Relaxed point defects in InGa2O3N (R3m)

Each is one defect in a periodic cell, named by the atoms that it adds and removes. Nearby atoms may have rearranged, and its site needn't be the most stable one. Unless it was free, the lattice is the bulk crystal's, which may come from another functional.

In in place of one N atom (Ga18In10N8O27, charge -2), loosely relaxed in r2SCAN:
63
Lattice="-4.9393 -8.5552 0 4.9393 -8.5552 0 1.6464 -4.7529 8.5884" pbc="T T T"
In -0.011 -5.709 0.025
In 0.016 -11.396 0.104
In 0.012 -17.104 0.354
O 2.976 -7.405 0.94
O 0.012 -2.28 0.934
O 0.006 -7.621 1.044
O -2.937 -7.397 0.996
O -1.66 -4.74 1.041
O 1.666 -4.744 1.033
O -0.007 -13.351 1.05
O -1.688 -10.439 1.05
O 1.679 -10.438 1.09
Ga 4.947 -10.852 2.841
Ga 2.966 -7.4 2.847
Ga 1.961 -15.973 2.912
Ga 3.297 -13.322 2.942
Ga -0.006 -7.6 2.944
Ga -0.007 -13.343 2.967
Ga -1.683 -10.444 2.966
Ga 1.664 -4.746 2.975
Ga 1.671 -10.445 3.053
In -0.012 -17.125 3.18
N -0.029 -11.422 3.43
N -1.683 -14.176 3.525
N 1.7 -14.14 3.521
N -3.24 -11.485 3.523
N 3.276 -11.53 3.509
N -1.52 -8.566 3.517
N 1.541 -8.512 3.509
N -0.006 -5.71 3.456
Ga -0.006 -11.406 5.445
O 1.647 -10.456 5.361
Ga 1.662 -14.257 5.499
Ga -1.68 -14.237 5.544
Ga -3.295 -11.444 5.54
Ga 3.295 -11.424 5.486
Ga -1.643 -8.54 5.496
Ga 1.633 -8.544 5.486
Ga 0.007 -5.698 5.538
Ga 0.027 -17.092 5.622
O -0.005 -13.325 5.635
O -1.668 -10.449 5.632
O 1.611 -4.772 5.555
O 1.739 -16.101 5.688
O 3.319 -13.34 5.726
O -0.017 -7.565 5.728
O 4.956 -10.559 5.86
O 3.212 -7.534 5.864
O 0.077 -11.36 7.396
O 3.134 -11.377 7.429
O 1.595 -8.709 7.426
O 0.071 -17.069 7.544
O 3.246 -17.107 7.528
O 1.626 -14.297 7.532
O 1.703 -20.083 7.579
O 5.03 -14.205 7.589
O -1.722 -14.146 7.581
In 4.92 -10.47 8.345
In 3.272 -7.614 8.344
In 0.019 -13.285 8.427
In 3.275 -13.31 8.406
In -1.62 -10.45 8.424
In -0.012 -7.62 8.4

In in place of one N atom (Ga18In10N8O27, charge +3, atomic moments summing to 0.8 μB), loosely relaxed in r2SCAN:
63
Lattice="-4.9393 -8.5552 0 4.9393 -8.5552 0 1.6464 -4.7529 8.5884" pbc="T T T"
In 0.006 -11.401 0.132
In 3.29 -5.726 0.111
In 1.623 -2.841 0.114
O 3.337 -7.684 1.02
O 0.013 -7.598 1.026
O -1.638 -4.745 1.027
O 0.018 -13.345 1.13
O -1.671 -10.418 1.131
O 1.676 -10.436 1.085
O -3.31 -7.609 1.09
O 1.596 -4.783 1.089
O -0.053 -1.843 1.05
In 0.031 -17.098 2.228
Ga 3.306 -13.281 2.943
Ga 0.038 -7.608 2.944
Ga 0.006 -13.279 3.049
Ga 1.647 -10.451 2.987
Ga 1.615 -4.78 2.981
Ga 2.081 -15.922 3.103
Ga -1.613 -10.465 3.05
Ga 4.967 -10.81 3.202
Ga 3.016 -7.426 3.228
N 1.68 -14.167 3.515
N -1.687 -14.149 3.529
N -3.21 -11.505 3.523
N 0.03 -11.394 3.49
N 3.239 -11.447 3.528
N -1.532 -8.576 3.521
N 1.581 -8.582 3.538
N -0.017 -5.713 3.48
O 1.555 -16.213 5.357
O 4.937 -10.344 5.355
O 3.384 -7.66 5.37
Ga -1.612 -14.245 5.509
Ga -3.265 -11.377 5.502
Ga 0.009 -11.401 5.508
Ga -0.066 -5.739 5.464
Ga 1.636 -14.253 5.555
O 0.011 -13.298 5.57
O 3.267 -13.301 5.649
Ga 3.265 -11.41 5.553
O -1.632 -10.448 5.561
Ga -1.643 -8.564 5.554
Ga 1.624 -8.576 5.558
O 1.64 -10.459 5.713
O -0.008 -7.623 5.656
O 1.618 -4.764 5.724
Ga 0.009 -17.105 5.867
O 1.593 -19.845 7.458
O 3.192 -17.088 7.508
O -1.586 -14.356 7.468
O 1.613 -14.353 7.508
O 4.835 -14.318 7.455
O -0.055 -11.435 7.518
O 3.381 -11.377 7.508
O 1.712 -8.49 7.514
O -0.006 -17.111 7.686
In 1.607 -4.763 7.97
In 1.645 -10.456 8.44
In 0.009 -13.326 8.528
In 3.27 -13.323 8.485
In -1.661 -10.435 8.527
In -0.029 -7.615 8.487

In in place of one N atom (Ga18In10N8O27, charge -1, atomic moments summing to 0.8 μB), loosely relaxed in r2SCAN:
63
Lattice="-4.9393 -8.5552 0 4.9393 -8.5552 0 1.6464 -4.7529 8.5884" pbc="T T T"
In -0.018 -5.71 0.025
In 0.01 -11.399 0.112
In -0.013 -17.109 0.296
O 2.997 -7.427 0.946
O 0.002 -2.232 0.944
O -3 -7.434 1.017
O -1.675 -4.741 1.049
O 1.661 -4.738 1.025
O -0.016 -13.352 1.052
O -1.693 -10.446 1.051
O 1.676 -10.437 1.094
O -0.01 -7.629 1.051
Ga 5.032 -10.875 2.831
Ga 2.985 -7.347 2.846
Ga 2.06 -15.945 2.885
Ga -0.014 -13.319 2.962
Ga 3.306 -13.298 2.953
Ga -1.655 -10.466 2.962
Ga 1.672 -10.437 3.044
Ga 0.02 -7.599 2.955
Ga 1.656 -4.758 2.961
In 0.006 -17.124 3.219
N -0.004 -11.416 3.444
N 1.686 -14.162 3.499
N -1.683 -14.149 3.53
N -3.204 -11.505 3.529
N 3.316 -11.473 3.494
N -1.522 -8.581 3.506
N 1.589 -8.506 3.501
N -0.006 -5.707 3.459
O 1.654 -10.451 5.37
Ga 1.65 -14.263 5.506
Ga 0.002 -11.405 5.463
Ga 3.298 -11.421 5.496
Ga -1.648 -8.549 5.506
Ga 1.632 -8.539 5.495
Ga -0.004 -5.701 5.535
O 1.719 -16.115 5.624
Ga -1.684 -14.232 5.551
O -0.005 -13.326 5.619
Ga -3.29 -11.45 5.552
O -1.666 -10.452 5.618
O 1.604 -4.775 5.581
Ga 0 -17.106 5.652
O 3.3 -13.335 5.671
O -0.024 -7.575 5.686
O 4.958 -10.572 5.856
O 3.198 -7.525 5.867
O 0.058 -11.37 7.417
O 3.134 -11.39 7.438
O 1.579 -8.695 7.44
O 0.064 -17.072 7.544
O 3.229 -17.101 7.52
O 1.623 -14.314 7.522
O 1.701 -20.077 7.586
O 4.998 -14.217 7.576
O -1.723 -14.145 7.588
In 3.263 -7.611 8.347
In 0.016 -13.296 8.435
In 3.258 -13.316 8.423
In 4.912 -10.474 8.351
In -1.63 -10.446 8.438
In -0.028 -7.623 8.416

In in place of one N atom (Ga18In10N8O27, charge +5, atomic moments summing to 0.8 μB), loosely relaxed in r2SCAN:
63
Lattice="-4.9393 -8.5552 0 4.9393 -8.5552 0 1.6464 -4.7529 8.5884" pbc="T T T"
In -1.643 -14.255 0.125
In -3.287 -11.406 0.125
In 0.015 -11.398 0.116
O 0.02 -7.596 1.023
O -1.628 -4.739 1.023
O 0.03 -13.34 1.125
O -1.658 -10.414 1.126
O 1.699 -10.426 1.074
O -3.372 -7.654 1.079
O 1.6 -4.779 1.096
O 3.271 -7.62 1.233
O -0.022 -1.904 1.223
In -0.021 -17.118 2.099
Ga 3.289 -13.311 2.927
Ga -0.005 -7.607 2.927
Ga 0.02 -13.265 3.036
Ga -1.598 -10.463 3.037
Ga 1.623 -10.471 2.967
Ga 1.623 -4.766 2.976
Ga 2.06 -15.924 3.141
Ga 4.911 -10.973 3.172
Ga 2.826 -7.37 3.178
N -1.664 -14.168 3.506
N 1.671 -14.177 3.513
N -3.222 -11.469 3.506
N 0.023 -11.396 3.499
N -1.56 -8.578 3.517
N -0.009 -5.71 3.479
N 3.188 -11.475 3.554
N 1.532 -8.614 3.558
O 1.54 -16.22 5.319
O 4.925 -10.33 5.297
O 3.394 -7.679 5.291
Ga -1.572 -14.269 5.483
Ga 0.007 -11.402 5.519
Ga -3.267 -11.336 5.484
Ga -0.041 -5.725 5.47
Ga 1.649 -14.252 5.564
O 0.024 -13.3 5.559
Ga 3.263 -11.415 5.581
O -1.63 -10.438 5.558
Ga -1.64 -8.555 5.565
Ga 1.622 -8.576 5.582
O 3.291 -13.313 5.689
O -0.008 -7.599 5.691
O 1.663 -4.743 5.669
O 1.639 -10.459 5.776
Ga 0.001 -17.108 5.865
O -1.547 -14.398 7.45
O 1.575 -19.811 7.454
O 3.2 -17.074 7.505
O 1.633 -14.357 7.504
O 4.927 -14.263 7.524
O -0.081 -11.452 7.538
O 3.418 -11.385 7.538
O 1.727 -8.457 7.538
O 0 -17.11 7.673
In -3.209 -13.264 7.85
In 1.647 -10.456 8.428
In 3.286 -18.965 8.527
In 0.038 -13.338 8.525
In 3.272 -13.322 8.479
In -0.023 -7.614 8.478

N in place of one O atom (Ga50In25N26O74, charge -1), relaxed in r2SCAN:
175
Lattice="-8.2322 -4.7529 8.5884 0 9.5058 8.5884 -8.2322 4.7529 -8.5884" pbc="T T T"
N -8.232 4.753 -5.093
Ga -13.171 1.901 -3.075
Ga -9.878 1.9 -3.071
Ga -6.587 1.9 -3.071
Ga -3.294 1.901 -3.074
Ga -11.526 4.754 -3.071
Ga -8.233 4.752 -3.069
Ga -4.94 4.754 -3.071
Ga -9.88 7.604 -3.071
Ga -6.585 7.604 -3.071
Ga -8.232 10.454 -3.074
O -11.522 2.853 -2.981
O -8.233 2.852 -2.982
O -4.943 2.853 -2.98
O -9.878 5.702 -2.982
O -6.587 5.702 -2.981
O -8.233 8.551 -2.98
O -13.168 1.903 -1.066
O -9.876 1.9 -1.065
O -6.588 1.9 -1.066
O -3.296 1.903 -1.067
O -11.525 4.755 -1.065
O -8.232 4.753 -1.063
O -4.939 4.756 -1.065
O -9.881 7.603 -1.066
O -6.583 7.604 -1.065
O -8.232 10.452 -1.067
In -11.524 2.852 -0.036
In -8.232 2.85 -0.03
In -4.94 2.852 -0.036
In -9.88 5.704 -0.03
In -6.584 5.704 -0.03
In -8.232 8.554 -0.036
O -14.82 0.949 1.076
O -8.232 0.946 1.077
O -1.644 0.949 1.076
O -11.529 0.952 1.075
O -4.935 0.952 1.075
O -13.171 3.798 1.075
O -9.88 3.801 1.082
O -6.584 3.802 1.081
O -3.292 3.798 1.075
O -11.528 6.656 1.078
O -8.231 6.655 1.081
O -4.936 6.656 1.077
O -9.874 9.508 1.075
O -6.589 9.508 1.075
O -8.232 12.36 1.076
Ga -8.232 0.942 3.018
Ga -4.938 0.95 3.01
Ga -14.818 0.95 3.011
Ga -11.525 0.95 3.01
Ga -1.646 0.95 3.011
Ga -13.172 3.802 3.01
Ga -9.88 3.801 3.025
Ga -6.583 3.801 3.023
Ga -3.292 3.802 3.01
Ga -11.532 6.658 3.018
Ga -8.232 6.656 3.024
Ga -4.931 6.658 3.017
Ga -9.878 9.506 3.01
Ga -6.585 9.506 3.01
Ga -8.232 12.358 3.011
N -13.172 0 3.495
N -9.885 -0.002 3.49
N -6.578 -0.003 3.49
N -3.292 -0.001 3.494
N -11.53 2.849 3.492
N -8.231 2.845 3.482
N -4.934 2.849 3.492
N -14.819 2.851 3.494
N -1.645 2.851 3.494
N -13.177 5.698 3.49
N -9.883 5.707 3.482
N -6.58 5.707 3.482
N -3.287 5.698 3.49
N -11.523 8.563 3.49
N -8.232 8.561 3.492
N -4.94 8.563 3.49
N -9.878 11.408 3.494
N -6.586 11.408 3.495
Ga -8.232 -2.858 5.507
Ga -9.882 -0.008 5.512
Ga -6.583 -0.008 5.511
Ga -8.232 2.838 5.509
Ga -11.519 2.855 5.523
Ga -4.945 2.855 5.523
Ga -13.179 5.704 5.512
Ga -9.889 5.709 5.51
Ga -6.574 5.71 5.509
Ga -3.285 5.704 5.511
Ga -8.232 8.548 5.523
Ga -14.822 8.557 5.507
Ga -11.53 8.56 5.511
Ga -4.935 8.561 5.511
Ga -1.642 8.558 5.507
O -9.884 -1.906 5.61
O -6.581 -1.906 5.611
O -8.232 0.924 5.564
O -11.527 0.952 5.609
O -4.938 0.952 5.608
O -13.17 3.799 5.609
O -9.877 3.802 5.561
O -6.587 3.802 5.564
O -3.294 3.799 5.608
O -14.824 6.65 5.61
O -11.546 6.666 5.564
O -8.232 6.652 5.563
O -4.917 6.666 5.564
O -1.64 6.651 5.609
O -13.172 9.511 5.611
O -9.876 9.505 5.608
O -6.589 9.505 5.608
O -3.292 9.512 5.61
O -8.233 -2.847 7.52
O -9.879 -0.007 7.513
O -6.585 -0.007 7.513
O -8.232 2.796 7.464
O -11.497 2.868 7.528
O -4.965 2.867 7.528
O -13.177 5.706 7.513
O -9.925 5.731 7.465
O -6.537 5.731 7.464
O -3.286 5.706 7.512
O -8.232 8.524 7.528
O -14.814 8.552 7.52
O -11.53 8.558 7.513
O -4.933 8.559 7.512
O -1.65 8.553 7.52
In -9.879 -1.901 8.546
In -6.585 -1.901 8.545
In -8.232 0.95 8.545
In -11.518 0.956 8.546
In -4.945 0.956 8.546
In -13.163 3.805 8.546
In -3.3 3.805 8.545
In -14.818 6.653 8.546
In -11.525 6.654 8.545
In -4.938 6.654 8.544
In -1.646 6.653 8.546
In -13.171 9.505 8.545
In -9.877 9.497 8.546
In -6.587 9.498 8.545
In -3.293 9.506 8.546
In -9.84 3.824 8.576
In -6.622 3.824 8.575
In -8.231 6.61 8.575
N -8.23 4.752 9.626
O -8.232 -0.959 9.665
O -9.886 1.863 9.669
O -6.577 1.863 9.669
O -11.561 4.765 9.669
O -4.901 4.765 9.668
O -13.178 7.608 9.665
O -9.906 7.63 9.669
O -6.556 7.63 9.667
O -3.286 7.608 9.665
Ga -8.232 4.753 11.514
Ga -8.232 -0.948 11.599
Ga -9.876 1.905 11.596
Ga -6.588 1.905 11.596
Ga -11.52 4.753 11.597
Ga -4.943 4.752 11.594
Ga -13.169 7.603 11.599
Ga -9.876 7.6 11.596
Ga -6.588 7.6 11.594
Ga -3.295 7.603 11.599
N -8.232 0.949 12.084
N -9.883 3.8 12.095
N -6.58 3.799 12.095
N -11.526 6.655 12.084
N -8.232 6.659 12.095
N -4.938 6.655 12.083
O -8.232 4.752 14.225
In -8.232 4.753 17.124
